Relaxed surfaces of W3Te2Se4 (C2/m)

Miller indices refer to the conventional cell with roughly a = 14.9 Å, b = 10.0 Å, c = 6.2 Å, beta = 114.3°. A slab's termination, or an adsorbate's site, needn't be the most stable one. Unless it was free, the lattice is the bulk crystal's, which may come from another functional.

A (100) slab (16 Se, 8 Te and 12 W atoms), relaxed in r2SCAN+rVV10:
36
Lattice="6.1213 0 0 0 10.0204 0 0 0 25.3576" pbc="T T F"
Se 4.025 0 7.355
Se 4.014 3.364 7.397
Se 4.014 6.656 7.397
Te 1.014 1.707 7.664
Te 1.014 8.314 7.664
Se 1.008 5.01 7.974
W 3.414 1.66 9.135
W 3.414 8.361 9.135
W 3.405 5.01 9.191
W 5.63 0 9.31
W 5.619 3.341 9.371
W 5.619 6.679 9.371
Se 1.905 0 10.537
Te 1.9 3.299 10.829
Te 1.9 6.721 10.829
Se 5.02 1.638 11.11
Se 5.011 5.01 11.144
Se 5.02 8.382 11.11
Se 1.102 1.638 14.248
Se 1.111 5.01 14.214
Se 1.102 8.382 14.248
Te 4.221 3.299 14.529
Te 4.221 6.721 14.529
Se 4.217 0 14.821
W 0.491 0 16.047
W 0.502 3.341 15.986
W 0.502 6.679 15.986
W 2.707 1.66 16.223
W 2.716 5.01 16.166
W 2.707 8.361 16.223
Se 5.113 5.01 17.383
Te 5.108 1.707 17.694
Te 5.108 8.314 17.694
Se 2.096 0 18.003
Se 2.107 3.364 17.96
Se 2.107 6.656 17.96
